Relaxed surfaces of Y4NiMn3O12 (P-1)

Miller indices refer to the conventional cell with roughly a = 5.3 Å, b = 5.7 Å, c = 7.6 Å, alpha = 90.0°, beta = 90.5°, gamma = 90.7°. A slab's termination, or an adsorbate's site, needn't be the most stable one. Unless it was free, the lattice is the bulk crystal's, which may come from another functional.

A (1-12) slab with OH added as an adsorbate (1 H, 9 Mn, 3 Ni, 37 O and 12 Y atoms, net moment 38 μB), relaxed in r2SCAN with the first 35 atoms held:
62
Lattice="7.6278 0 0 0.4793 10.778 0 0 0 23.0106" pbc="T T F"
O 4.092 1.02 6.626
O 0.33 4.305 6.726
O 4.173 6.081 6.672
O 7.682 9.738 6.705
O 2.022 7.916 7.062
Y 2.147 5.588 7.391
Y 6.038 5.412 7.501
Mn 3.765 2.469 7.576
Mn 7.638 2.748 7.624
Ni 3.927 7.823 7.592
Mn 7.842 8.092 7.558
O 1.802 2.053 7.681
O 5.67 3.162 7.702
Y 1.9 10.567 7.703
Y 5.861 10.477 7.766
O 5.922 8.004 7.97
O 0.402 6.421 8.543
O 7.091 0.999 8.601
O 3.797 9.712 8.555
O 3.234 4.126 8.751
O 0.768 9.247 9.202
O 3.449 6.841 9.265
O 4.027 1.489 9.364
O 0.204 3.554 9.418
O 5.595 5.293 9.69
Y 5.788 2.826 10.043
Y 2.101 2.721 10.219
O 5.897 10.082 10.21
O 1.641 0.47 10.301
Mn 3.769 5.276 10.255
Ni 7.583 5.276 10.255
Y 5.437 7.83 10.292
Mn 4.009 10.665 10.255
Mn 7.823 10.665 10.255
Y 1.75 7.725 10.467
O 1.938 5.244 10.848
O 7.339 7.006 11.086
O 3.502 9.058 11.144
O 4.078 3.696 11.229
O 6.799 1.342 11.367
O 4.338 6.402 11.782
O 3.726 0.822 11.944
O 7.057 4.074 11.878
O 0.445 9.561 11.904
O 1.577 2.483 12.456
Y 1.687 0.043 12.723
O 1.863 7.375 12.812
Mn 7.518 7.81 12.843
O 5.732 8.514 12.792
Y 6.083 10.764 12.806
Mn 7.3 2.429 12.92
Ni 3.578 2.688 12.863
Mn 3.776 8.051 12.927
Y 1.45 5.065 13.092
Y 5.429 4.879 13.181
O 5.471 2.47 13.347
O 7.161 6.311 13.735
O 7.497 0.844 13.809
O 3.376 4.393 13.832
O 3.466 9.524 13.872
O 7.628 3.66 14.351
H 7.73 3.153 15.163

A (1-12) slab (9 Mn, 3 Ni, 36 O and 12 Y atoms, net moment 39 μB), relaxed in r2SCAN with the first 35 atoms held:
60
Lattice="7.6278 0 0 0.4793 10.778 0 0 0 23.0106" pbc="T T F"
O 4.092 1.02 6.626
O 0.33 4.305 6.726
O 4.173 6.081 6.672
O 7.682 9.738 6.705
O 2.022 7.916 7.062
Y 2.147 5.588 7.391
Y 6.038 5.412 7.501
Mn 3.765 2.469 7.576
Mn 7.638 2.748 7.624
Ni 3.927 7.823 7.592
Mn 7.842 8.092 7.558
O 1.802 2.053 7.681
O 5.67 3.162 7.702
Y 1.9 10.567 7.703
Y 5.861 10.477 7.766
O 5.922 8.004 7.97
O 0.402 6.421 8.543
O 7.091 0.999 8.601
O 3.797 9.712 8.555
O 3.234 4.126 8.751
O 0.768 9.247 9.202
O 3.449 6.841 9.265
O 4.027 1.489 9.364
O 0.204 3.554 9.418
O 5.595 5.293 9.69
Y 5.788 2.826 10.043
Y 2.101 2.721 10.219
O 5.897 10.082 10.21
O 1.641 0.47 10.301
Mn 3.769 5.276 10.255
Ni 7.583 5.276 10.255
Y 5.437 7.83 10.292
Mn 4.009 10.665 10.255
Mn 7.823 10.665 10.255
Y 1.75 7.725 10.467
O 1.944 5.257 10.821
O 7.335 6.995 11.096
O 3.511 9.061 11.148
O 4.091 3.712 11.246
O 6.77 1.304 11.309
O 4.303 6.425 11.76
O 0.446 9.548 11.913
O 3.743 0.838 11.959
O 7.137 4.129 11.966
O 1.616 2.548 12.54
Y 1.677 0.072 12.743
O 1.87 7.39 12.811
O 5.737 8.495 12.83
Y 6.12 10.758 12.805
Ni 3.614 2.728 12.916
Mn 7.531 7.8 12.887
Mn 3.773 8.081 12.935
Mn 7.326 2.46 12.95
Y 1.503 5.137 13.01
Y 5.393 4.964 13.118
O 5.521 2.64 13.449
O 7.485 0.814 13.805
O 3.368 4.47 13.839
O 7.211 6.244 13.785
O 3.447 9.531 13.885

A (1-12) slab (9 Mn, 3 Ni, 36 O and 12 Y atoms, net moment 39 μB), relaxed in HSE06+D4 with the first 35 atoms held:
60
Lattice="7.6278 0 0 0.4793 10.778 0 0 0 23.0106" pbc="T T F"
O 4.092 1.02 6.626
O 0.33 4.305 6.726
O 4.173 6.081 6.672
O 7.682 9.738 6.705
O 2.022 7.916 7.062
Y 2.147 5.588 7.391
Y 6.038 5.412 7.501
Mn 3.765 2.469 7.576
Mn 7.638 2.748 7.624
Ni 3.927 7.823 7.592
Mn 7.842 8.092 7.558
O 1.802 2.053 7.681
O 5.67 3.162 7.702
Y 1.9 10.567 7.703
Y 5.861 10.477 7.766
O 5.922 8.004 7.97
O 0.402 6.421 8.543
O 7.091 0.999 8.601
O 3.797 9.712 8.555
O 3.234 4.126 8.751
O 0.768 9.247 9.202
O 3.449 6.841 9.265
O 4.027 1.489 9.364
O 0.204 3.554 9.418
O 5.595 5.293 9.69
Y 5.788 2.826 10.043
Y 2.101 2.721 10.219
O 5.897 10.082 10.21
O 1.641 0.47 10.301
Mn 3.769 5.276 10.255
Ni 7.583 5.276 10.255
Y 5.437 7.83 10.292
Mn 4.009 10.665 10.255
Mn 7.823 10.665 10.255
Y 1.75 7.725 10.467
O 1.985 5.266 10.839
O 7.333 7.059 11.05
O 3.519 9.086 11.114
O 4.109 3.72 11.229
O 6.776 1.292 11.273
O 4.316 6.447 11.757
O 0.446 9.629 11.83
O 3.74 0.811 11.901
O 7.196 4.135 12.057
O 1.627 2.488 12.536
Y 1.671 0.088 12.737
Y 5.639 0.021 12.805
O 1.863 7.441 12.793
O 5.735 8.556 12.848
Ni 3.606 2.755 12.914
Mn 7.513 7.835 12.891
Mn 3.786 8.117 12.931
Mn 7.343 2.459 12.96
Y 1.506 5.209 12.997
Y 5.404 4.972 13.083
O 5.523 2.614 13.415
O 7.481 0.795 13.788
O 3.368 4.511 13.806
O 7.195 6.279 13.774
O 3.432 9.561 13.866

A (1-12) slab with OH added as an adsorbate (1 H, 9 Mn, 3 Ni, 37 O and 12 Y atoms, net moment 38 μB), relaxed in HSE06+D4 with the first 35 atoms held:
62
Lattice="7.6278 0 0 0.4793 10.778 0 0 0 23.0106" pbc="T T F"
O 4.092 1.02 6.626
O 0.33 4.305 6.726
O 4.173 6.081 6.672
O 7.682 9.738 6.705
O 2.022 7.916 7.062
Y 2.147 5.588 7.391
Y 6.038 5.412 7.501
Mn 3.765 2.469 7.576
Mn 7.638 2.748 7.624
Ni 3.927 7.823 7.592
Mn 7.842 8.092 7.558
O 1.802 2.053 7.681
O 5.67 3.162 7.702
Y 1.9 10.567 7.703
Y 5.861 10.477 7.766
O 5.922 8.004 7.97
O 0.402 6.421 8.543
O 7.091 0.999 8.601
O 3.797 9.712 8.555
O 3.234 4.126 8.751
O 0.768 9.247 9.202
O 3.449 6.841 9.265
O 4.027 1.489 9.364
O 0.204 3.554 9.418
O 5.595 5.293 9.69
Y 5.788 2.826 10.043
Y 2.101 2.721 10.219
O 5.897 10.082 10.21
O 1.641 0.47 10.301
Mn 3.769 5.276 10.255
Ni 7.583 5.276 10.255
Y 5.437 7.83 10.292
Mn 4.009 10.665 10.255
Mn 7.823 10.665 10.255
Y 1.75 7.725 10.467
O 1.969 5.254 10.86
O 3.507 9.039 11.129
O 4.096 3.71 11.228
O 7.333 7.061 11.151
O 6.808 1.337 11.371
O 4.343 6.411 11.778
O 3.733 0.771 11.941
O 7.068 4.06 11.905
O 0.445 9.499 11.997
O 1.575 2.467 12.443
Y 1.673 0.031 12.696
O 1.793 7.327 12.791
Mn 7.506 7.763 12.782
O 5.78 8.49 12.813
Y 6.128 10.754 12.765
Mn 7.303 2.422 12.909
Ni 3.578 2.662 12.854
Mn 3.76 8.036 12.897
Y 5.401 4.843 13.129
Y 1.451 5.023 13.068
O 5.493 2.452 13.33
O 7.136 6.31 13.682
O 7.509 0.845 13.788
O 3.37 4.392 13.81
O 3.416 9.468 13.844
O 7.647 3.631 14.343
H 7.759 3.127 15.151

A (1-12) slab with H added as an adsorbate (1 H, 9 Mn, 3 Ni, 36 O and 12 Y atoms, net moment 40 μB), relaxed in r2SCAN+U with the first 19 atoms held:
61
Lattice="7.641 0 0 0.4831 10.8233 0 0 0 23.0487" pbc="T T F"
O 4.113 1.044 6.626
O 0.307 4.374 6.737
O 4.155 6.095 6.693
O 7.679 9.779 6.733
O 1.994 7.911 7.067
Y 2.121 5.618 7.412
Y 6.023 5.449 7.517
Mn 3.764 2.499 7.583
Mn 7.624 2.775 7.619
Ni 3.909 7.864 7.599
Mn 7.835 8.13 7.594
O 1.797 2.08 7.681
O 5.66 3.214 7.717
Y 1.869 10.645 7.729
Y 5.855 10.543 7.78
O 5.908 8.036 7.996
O 7.091 1.06 8.529
O 0.391 6.458 8.607
O 3.775 9.775 8.555
O 3.226 4.148 8.768
O 0.778 9.294 9.239
O 3.447 6.895 9.312
O 4.048 1.484 9.401
O 0.192 3.566 9.487
O 5.593 5.335 9.718
Y 5.801 2.849 10.039
Y 2.083 2.761 10.201
O 1.691 0.508 10.323
Mn 3.776 5.3 10.285
Ni 7.584 5.314 10.295
Y 5.386 7.88 10.29
O 5.841 10.101 10.255
Mn 4.009 10.718 10.287
Mn 7.822 10.726 10.255
Y 1.755 7.771 10.507
O 1.949 5.297 10.868
O 7.31 7.079 11.183
O 3.48 9.121 11.226
O 6.783 1.322 11.33
O 4.108 3.726 11.274
O 4.311 6.447 11.781
O 0.435 9.559 12.018
O 3.749 0.794 12.05
O 7.159 4.173 12.053
O 1.608 2.542 12.553
Y 1.616 0.145 12.702
Y 6.182 10.812 12.811
Ni 3.606 2.718 12.949
O 1.795 7.395 12.856
Mn 7.509 7.822 12.88
Mn 7.326 2.495 12.993
Y 1.482 5.158 13.031
Mn 3.769 8.067 13.01
O 5.764 8.577 12.971
Y 5.368 4.965 13.135
O 5.519 2.664 13.509
O 7.17 6.294 13.815
O 7.505 0.834 13.855
O 3.341 4.494 13.874
O 3.285 9.71 14.158
H 2.975 9.54 15.051

A (1-12) slab with H added as an adsorbate (1 H, 9 Mn, 3 Ni, 36 O and 12 Y atoms, net moment 40 μB), relaxed in r2SCAN+U with the first 19 atoms held:
61
Lattice="7.641 0 0 0.4831 10.8233 0 0 0 23.0487" pbc="T T F"
O 4.113 1.044 6.626
O 0.307 4.374 6.737
O 4.155 6.095 6.693
O 7.679 9.779 6.733
O 1.994 7.911 7.067
Y 2.121 5.618 7.412
Y 6.023 5.449 7.517
Mn 3.764 2.499 7.583
Mn 7.624 2.775 7.619
Ni 3.909 7.864 7.599
Mn 7.835 8.13 7.594
O 1.797 2.08 7.681
O 5.66 3.214 7.717
Y 1.869 10.645 7.729
Y 5.855 10.543 7.78
O 5.908 8.036 7.996
O 7.091 1.06 8.529
O 0.391 6.458 8.607
O 3.775 9.775 8.555
O 3.227 4.152 8.798
O 0.764 9.3 9.245
O 3.44 6.876 9.31
O 4.038 1.48 9.386
O 0.183 3.54 9.523
O 5.582 5.326 9.729
Y 5.784 2.831 10.021
Y 2.073 2.735 10.218
O 1.681 0.493 10.322
Mn 3.769 5.304 10.279
Ni 7.579 5.303 10.318
Y 5.446 7.853 10.316
O 5.847 10.101 10.25
Mn 4.006 10.703 10.276
Mn 7.825 10.739 10.269
Y 1.709 7.742 10.49
O 1.958 5.287 10.872
O 7.307 7.044 11.197
O 3.481 9.095 11.183
O 6.768 1.338 11.332
O 4.131 3.744 11.302
O 4.297 6.474 11.833
O 3.746 0.817 12.004
O 0.44 9.591 12.025
O 7.212 4.233 12.182
O 1.624 2.55 12.564
Y 5.667 0.025 12.836
Y 1.67 0.083 12.769
Ni 3.603 2.681 12.946
O 1.832 7.405 12.888
Mn 7.35 2.487 13.014
Y 1.551 5.148 13.018
Mn 7.567 7.97 12.953
Mn 3.758 8.14 12.976
O 5.755 8.597 12.975
Y 5.317 4.92 13.106
O 5.516 2.63 13.499
O 7.511 0.829 13.86
O 3.35 4.446 13.906
O 3.363 9.559 13.955
O 7.174 6.266 14.084
H 7.162 6.528 15.01

A (1-12) slab with H added as an adsorbate (1 H, 9 Mn, 3 Ni, 36 O and 12 Y atoms, net moment 40 μB), relaxed in r2SCAN+U with the first 19 atoms held:
61
Lattice="7.641 0 0 0.4831 10.8233 0 0 0 23.0487" pbc="T T F"
O 4.113 1.044 6.626
O 0.307 4.374 6.737
O 4.155 6.095 6.693
O 7.679 9.779 6.733
O 1.994 7.911 7.067
Y 2.121 5.618 7.412
Y 6.023 5.449 7.517
Mn 3.764 2.499 7.583
Mn 7.624 2.775 7.619
Ni 3.909 7.864 7.599
Mn 7.835 8.13 7.594
O 1.797 2.08 7.681
O 5.66 3.214 7.717
Y 1.869 10.645 7.729
Y 5.855 10.543 7.78
O 5.908 8.036 7.996
O 7.091 1.06 8.529
O 0.391 6.458 8.607
O 3.775 9.775 8.555
O 3.22 4.152 8.796
O 3.444 6.877 9.316
O 0.754 9.306 9.252
O 4.06 1.473 9.364
O 0.196 3.525 9.524
O 5.586 5.316 9.726
Y 5.797 2.833 10.036
Y 2.096 2.748 10.23
Mn 3.986 10.71 10.236
O 1.677 0.508 10.295
Mn 3.768 5.298 10.292
Ni 7.594 5.299 10.3
Y 5.459 7.828 10.322
O 5.82 10.094 10.304
Mn 7.82 10.725 10.296
Y 1.718 7.741 10.491
O 1.959 5.282 10.893
O 7.341 7.051 11.146
O 3.434 9.147 11.191
O 4.118 3.725 11.288
O 6.745 1.297 11.415
O 4.305 6.471 11.814
O 3.721 0.87 11.956
O 7.188 4.169 12.098
O 8.047 9.595 12.078
O 1.59 2.476 12.631
Y 1.728 0.028 12.699
Y 5.983 10.696 12.737
O 1.898 7.44 12.894
O 5.702 8.499 12.876
Mn 7.305 2.512 12.971
Ni 3.609 2.762 12.973
Mn 7.559 7.866 12.99
Mn 3.78 8.11 12.979
Y 1.51 5.211 13.068
Y 5.408 5.027 13.166
O 5.54 2.711 13.562
O 3.366 4.507 13.9
O 7.224 6.264 13.879
O 3.521 9.653 13.897
O 7.438 0.75 14.01
H 7.387 0.931 14.953

A (1-12) slab with H added as an adsorbate (1 H, 9 Mn, 3 Ni, 36 O and 12 Y atoms, net moment 40 μB), relaxed in r2SCAN+U with the first 19 atoms held:
61
Lattice="7.641 0 0 0.4831 10.8233 0 0 0 23.0487" pbc="T T F"
O 4.113 1.044 6.626
O 0.307 4.374 6.737
O 4.155 6.095 6.693
O 7.679 9.779 6.733
O 1.994 7.911 7.067
Y 2.121 5.618 7.412
Y 6.023 5.449 7.517
Mn 3.764 2.499 7.583
Mn 7.624 2.775 7.619
Ni 3.909 7.864 7.599
Mn 7.835 8.13 7.594
O 1.797 2.08 7.681
O 5.66 3.214 7.717
Y 1.869 10.645 7.729
Y 5.855 10.543 7.78
O 5.908 8.036 7.996
O 7.091 1.06 8.529
O 0.391 6.458 8.607
O 3.775 9.775 8.555
O 3.223 4.149 8.804
O 0.77 9.311 9.243
O 3.437 6.877 9.319
O 4.039 1.486 9.404
O 0.19 3.535 9.493
O 5.573 5.315 9.731
Y 5.79 2.841 10.034
Y 2.071 2.744 10.227
Mn 3.758 5.304 10.289
Ni 7.586 5.306 10.261
Y 5.439 7.85 10.327
O 5.845 10.094 10.269
Mn 4.003 10.702 10.283
Mn 7.827 10.737 10.278
O 1.684 0.504 10.352
Y 1.701 7.756 10.501
O 1.941 5.283 10.863
O 7.309 7.033 11.151
O 3.475 9.105 11.191
O 4.112 3.753 11.334
O 6.748 1.325 11.351
O 4.283 6.445 11.838
O 3.768 0.808 12.043
O 7.216 4.14 12.042
O 0.436 9.544 12.05
O 1.658 2.569 12.637
Y 1.669 0.045 12.785
Y 6.157 10.732 12.814
Ni 3.669 2.649 12.925
O 1.871 7.375 12.873
O 5.721 8.519 12.95
Mn 7.341 2.455 13.015
Y 1.422 5.175 12.985
Mn 7.564 7.862 13
Mn 3.756 8.106 12.992
Y 5.524 5.029 13.055
O 5.539 2.772 13.568
O 7.476 0.807 13.857
O 7.253 6.196 13.86
O 3.364 9.542 13.966
O 3.378 4.494 14.058
H 3.427 4.224 14.98

A (1-12) slab (9 Mn, 3 Ni, 36 O and 12 Y atoms, net moment 39 μB), relaxed in r2SCAN+U with the first 19 atoms held:
60
Lattice="7.641 0 0 0.4831 10.8233 0 0 0 23.0487" pbc="T T F"
O 4.113 1.044 6.626
O 0.307 4.374 6.737
O 4.155 6.095 6.693
O 7.679 9.779 6.733
O 1.994 7.911 7.067
Y 2.121 5.618 7.412
Y 6.023 5.449 7.517
Mn 3.764 2.499 7.583
Mn 7.624 2.775 7.619
Ni 3.909 7.864 7.599
Mn 7.835 8.13 7.594
O 1.797 2.08 7.681
O 5.66 3.214 7.717
Y 1.869 10.645 7.729
Y 5.855 10.543 7.78
O 5.908 8.036 7.996
O 7.091 1.06 8.529
O 0.391 6.458 8.607
O 3.775 9.775 8.555
O 3.222 4.147 8.77
O 0.776 9.29 9.233
O 3.441 6.873 9.3
O 4.04 1.492 9.386
O 0.194 3.584 9.418
O 5.59 5.325 9.71
Y 5.79 2.838 10.058
Y 2.101 2.732 10.233
O 5.843 10.095 10.235
O 1.683 0.494 10.318
Mn 3.764 5.294 10.278
Ni 7.583 5.295 10.28
Y 5.417 7.86 10.311
Mn 4.005 10.707 10.276
Mn 7.824 10.707 10.275
Y 1.74 7.753 10.488
O 1.937 5.267 10.848
O 7.33 7.009 11.146
O 3.488 9.095 11.166
O 6.749 1.3 11.32
O 4.088 3.718 11.256
O 4.305 6.445 11.786
O 3.751 0.813 11.998
O 7.137 4.136 11.96
O 0.432 9.529 12.02
O 1.616 2.552 12.557
Y 1.67 0.048 12.769
O 1.857 7.376 12.83
Y 6.141 10.77 12.825
Mn 7.537 7.81 12.916
O 5.734 8.51 12.873
Mn 7.331 2.46 12.961
Ni 3.615 2.721 12.952
Y 1.502 5.135 13.036
Mn 3.759 8.089 12.964
Y 5.398 4.966 13.142
O 5.53 2.674 13.489
O 7.489 0.807 13.819
O 7.215 6.228 13.811
O 3.368 4.489 13.862
O 3.412 9.543 13.922

A (1-12) slab with H2O added as an adsorbate (2 H, 9 Mn, 3 Ni, 37 O and 12 Y atoms, net moment 39 μB), relaxed in r2SCAN+U with the first 19 atoms held:
63
Lattice="7.641 0 0 0.4831 10.8233 0 0 0 23.0487" pbc="T T F"
O 4.113 1.044 6.626
O 0.307 4.374 6.737
O 4.155 6.095 6.693
O 7.679 9.779 6.733
O 1.994 7.911 7.067
Y 2.121 5.618 7.412
Y 6.023 5.449 7.517
Mn 3.764 2.499 7.583
Mn 7.624 2.775 7.619
Ni 3.909 7.864 7.599
Mn 7.835 8.13 7.594
O 1.797 2.08 7.681
O 5.66 3.214 7.717
Y 1.869 10.645 7.729
Y 5.855 10.543 7.78
O 5.908 8.036 7.996
O 7.091 1.06 8.529
O 0.391 6.458 8.607
O 3.775 9.775 8.555
O 3.224 4.144 8.761
O 0.774 9.291 9.237
O 3.44 6.869 9.297
O 4.035 1.494 9.398
O 0.193 3.588 9.395
O 5.589 5.321 9.704
Y 5.794 2.829 10.062
Y 2.103 2.729 10.226
O 5.848 10.094 10.193
O 1.686 0.489 10.333
Mn 3.764 5.288 10.267
Ni 7.582 5.296 10.268
Y 5.416 7.87 10.317
Mn 4.015 10.701 10.288
Mn 7.814 10.703 10.289
Y 1.729 7.743 10.479
O 1.938 5.256 10.829
O 7.321 7.005 11.134
O 4.094 3.713 11.249
O 3.475 9.091 11.174
O 6.771 1.309 11.327
O 4.3 6.434 11.782
O 7.146 4.14 11.926
O 3.768 0.767 12.033
O 8.06 9.526 12.059
O 1.649 2.586 12.525
Y 1.679 0.028 12.755
O 1.86 7.342 12.802
Mn 7.377 2.481 12.939
Ni 3.644 2.703 12.946
Mn 7.515 7.804 12.927
O 5.685 8.501 12.863
Y 6.197 10.809 12.939
Y 1.518 5.119 13.022
Mn 3.734 8.021 12.952
Y 5.414 4.956 13.131
O 5.571 2.678 13.476
O 7.595 0.868 13.835
O 7.216 6.208 13.809
O 3.386 4.479 13.859
O 3.254 9.413 14.01
H 4.298 10.032 14.734
O 5.18 10.575 14.982
H 4.608 0.27 15.784

A (1-12) slab with H2O added as an adsorbate (2 H, 9 Mn, 3 Ni, 37 O and 12 Y atoms, net moment 39 μB), relaxed in r2SCAN+U with the first 19 atoms held:
63
Lattice="7.641 0 0 0.4831 10.8233 0 0 0 23.0487" pbc="T T F"
O 4.113 1.044 6.626
O 0.307 4.374 6.737
O 4.155 6.095 6.693
O 7.679 9.779 6.733
O 1.994 7.911 7.067
Y 2.121 5.618 7.412
Y 6.023 5.449 7.517
Mn 3.764 2.499 7.583
Mn 7.624 2.775 7.619
Ni 3.909 7.864 7.599
Mn 7.835 8.13 7.594
O 1.797 2.08 7.681
O 5.66 3.214 7.717
Y 1.869 10.645 7.729
Y 5.855 10.543 7.78
O 5.908 8.036 7.996
O 7.091 1.06 8.529
O 0.391 6.458 8.607
O 3.775 9.775 8.555
O 3.235 4.152 8.777
O 0.77 9.3 9.227
O 3.438 6.872 9.301
O 4.043 1.48 9.411
O 0.188 3.557 9.487
O 5.586 5.348 9.725
Y 5.803 2.843 10.046
Y 2.076 2.749 10.203
O 5.843 10.091 10.239
O 1.693 0.495 10.339
Mn 3.764 5.291 10.278
Ni 7.569 5.304 10.308
Y 5.392 7.87 10.308
Mn 4.015 10.705 10.29
Mn 7.822 10.722 10.26
Y 1.714 7.741 10.448
O 1.942 5.259 10.838
O 7.292 7.081 11.237
O 3.475 9.077 11.178
O 6.763 1.306 11.331
O 4.11 3.728 11.276
O 4.299 6.457 11.807
O 7.139 4.155 12.032
O 0.431 9.538 11.997
O 3.771 0.749 12.081
O 1.623 2.574 12.543
Y 1.657 0.082 12.726
O 1.823 7.3 12.74
Y 6.222 10.777 12.845
Mn 7.528 7.824 12.918
Mn 3.665 8.03 12.94
O 5.719 8.527 12.928
Mn 7.336 2.48 12.977
Ni 3.625 2.7 12.953
Y 1.491 5.077 13.004
Y 5.377 4.958 13.143
O 5.533 2.657 13.518
O 7.537 0.84 13.834
O 7.212 6.256 13.818
O 3.357 4.477 13.875
O 3.027 9.344 14
H 1.516 8.89 14.533
O 0.517 8.711 14.663
H 0.43 8.006 15.316

A (1-12) slab with H2O added as an adsorbate (2 H, 9 Mn, 3 Ni, 37 O and 12 Y atoms, net moment 37 μB), relaxed in r2SCAN+U with the first 19 atoms held:
63
Lattice="7.641 0 0 0.4831 10.8233 0 0 0 23.0487" pbc="T T F"
O 4.113 1.044 6.626
O 0.307 4.374 6.737
O 4.155 6.095 6.693
O 7.679 9.779 6.733
O 1.994 7.911 7.067
Y 2.121 5.618 7.412
Y 6.023 5.449 7.517
Mn 3.764 2.499 7.583
Mn 7.624 2.775 7.619
Ni 3.909 7.864 7.599
Mn 7.835 8.13 7.594
O 1.797 2.08 7.681
O 5.66 3.214 7.717
Y 1.869 10.645 7.729
Y 5.855 10.543 7.78
O 5.908 8.036 7.996
O 7.091 1.06 8.529
O 0.391 6.458 8.607
O 3.775 9.775 8.555
O 3.225 4.138 8.758
O 0.198 3.553 9.336
O 3.437 6.866 9.295
O 0.776 9.291 9.251
O 4.029 1.493 9.369
O 5.591 5.315 9.69
Y 5.789 2.81 10.071
O 5.859 10.083 10.163
Y 2.145 2.71 10.258
Mn 3.772 5.275 10.258
Ni 7.586 5.299 10.257
Y 5.439 7.865 10.278
Mn 4.011 10.683 10.273
Mn 7.818 10.671 10.347
O 1.671 0.482 10.356
Y 1.726 7.741 10.493
O 1.943 5.232 10.819
O 7.313 7.048 11.126
O 3.5 9.081 11.201
O 4.109 3.726 11.251
O 6.731 1.285 11.362
O 4.349 6.442 11.786
O 3.78 0.768 11.901
O 7.158 4.107 11.875
O 8.062 9.552 12.158
O 1.654 2.572 12.523
O 1.919 7.303 12.782
Y 1.744 0.111 12.879
Mn 7.395 2.486 12.929
Mn 3.764 7.936 12.933
Y 5.635 0.101 13.016
Y 1.524 5.103 13.013
Mn 7.505 7.831 12.967
O 5.627 8.6 13.048
Ni 3.633 2.588 13.087
Y 5.411 4.905 13.114
O 5.614 2.683 13.484
O 7.214 6.181 13.784
O 7.583 0.901 13.879
O 3.387 4.442 13.868
O 3.077 9.203 14.164
O 3.596 0.88 14.357
H 3.745 9.678 14.673
H 3.578 1.228 15.253

A (1-12) slab with H2O added as an adsorbate (2 H, 9 Mn, 3 Ni, 37 O and 12 Y atoms, net moment 39 μB), relaxed in r2SCAN+U with the first 19 atoms held:
63
Lattice="7.641 0 0 0.4831 10.8233 0 0 0 23.0487" pbc="T T F"
O 4.113 1.044 6.626
O 0.307 4.374 6.737
O 4.155 6.095 6.693
O 7.679 9.779 6.733
O 1.994 7.911 7.067
Y 2.121 5.618 7.412
Y 6.023 5.449 7.517
Mn 3.764 2.499 7.583
Mn 7.624 2.775 7.619
Ni 3.909 7.864 7.599
Mn 7.835 8.13 7.594
O 1.797 2.08 7.681
O 5.66 3.214 7.717
Y 1.869 10.645 7.729
Y 5.855 10.543 7.78
O 5.908 8.036 7.996
O 7.091 1.06 8.529
O 0.391 6.458 8.607
O 3.775 9.775 8.555
O 3.227 4.14 8.762
O 0.779 9.291 9.25
O 0.193 3.564 9.343
O 3.44 6.865 9.294
O 4.031 1.496 9.369
O 5.589 5.312 9.693
Y 5.784 2.817 10.075
Y 2.136 2.712 10.249
O 5.86 10.085 10.158
Mn 3.771 5.278 10.261
Ni 7.584 5.304 10.261
Y 5.439 7.869 10.278
Mn 4.013 10.683 10.271
Mn 7.822 10.675 10.341
O 1.678 0.483 10.35
Y 1.731 7.743 10.49
O 1.945 5.249 10.822
O 7.315 7.055 11.126
O 3.505 9.079 11.192
O 4.095 3.722 11.268
O 6.743 1.291 11.351
O 4.351 6.446 11.786
O 3.79 0.761 11.893
O 7.154 4.127 11.877
O 8.054 9.565 12.159
O 1.65 2.581 12.502
O 1.921 7.323 12.782
Y 1.746 0.132 12.879
Mn 7.401 2.504 12.924
Mn 3.768 7.947 12.933
Y 5.657 0.114 13
Y 1.535 5.119 13.021
Mn 7.506 7.842 12.966
O 5.627 8.605 13.047
Ni 3.639 2.602 13.072
Y 5.411 4.919 13.128
O 5.618 2.675 13.452
O 7.219 6.198 13.789
O 7.586 0.911 13.876
O 3.392 4.483 13.883
O 3.095 9.225 14.161
O 3.533 0.964 14.344
H 3.77 9.679 14.68
H 3.485 1.272 15.254

A (1-12) slab with NH3 added as an adsorbate (3 H, 9 Mn, 1 N, 3 Ni, 36 O and 12 Y atoms, net moment 39 μB), relaxed in r2SCAN+U with the first 19 atoms held:
64
Lattice="7.641 0 0 0.4831 10.8233 0 0 0 23.0487" pbc="T T F"
O 4.113 1.044 6.626
O 0.307 4.374 6.737
O 4.155 6.095 6.693
O 7.679 9.779 6.733
O 1.994 7.911 7.067
Y 2.121 5.618 7.412
Y 6.023 5.449 7.517
Mn 3.764 2.499 7.583
Mn 7.624 2.775 7.619
Ni 3.909 7.864 7.599
Mn 7.835 8.13 7.594
O 1.797 2.08 7.681
O 5.66 3.214 7.717
Y 1.869 10.645 7.729
Y 5.855 10.543 7.78
O 5.908 8.036 7.996
O 7.091 1.06 8.529
O 0.391 6.458 8.607
O 3.775 9.775 8.555
O 3.224 4.144 8.762
O 0.774 9.292 9.238
O 3.439 6.87 9.297
O 4.037 1.493 9.396
O 0.193 3.587 9.402
O 5.588 5.324 9.704
Y 5.795 2.83 10.06
Y 2.101 2.732 10.224
O 5.846 10.093 10.205
O 1.687 0.492 10.328
Mn 3.764 5.291 10.27
Ni 7.579 5.295 10.27
Y 5.411 7.868 10.315
Mn 4.014 10.704 10.285
Mn 7.817 10.706 10.286
Y 1.73 7.743 10.48
O 1.936 5.259 10.831
O 7.318 7.005 11.137
O 3.479 9.093 11.173
O 6.768 1.308 11.328
O 4.096 3.716 11.251
O 4.297 6.438 11.78
O 7.135 4.138 11.932
O 3.768 0.782 12.033
O 8.06 9.523 12.048
O 1.641 2.596 12.527
Y 1.681 0.028 12.754
O 1.846 7.344 12.805
Mn 7.365 2.474 12.944
Ni 3.638 2.715 12.943
Mn 7.522 7.799 12.92
O 5.704 8.498 12.891
Y 6.183 10.782 12.907
Y 1.511 5.116 13.02
Mn 3.723 8.05 12.963
Y 5.408 4.966 13.127
O 5.56 2.682 13.499
O 7.587 0.86 13.831
O 7.217 6.208 13.817
O 3.382 4.485 13.866
O 3.269 9.444 13.977
H 4.58 10.171 15.202
N 5.474 10.672 15.264
H 4.853 0.768 15.67
H 6.097 10.168 15.883
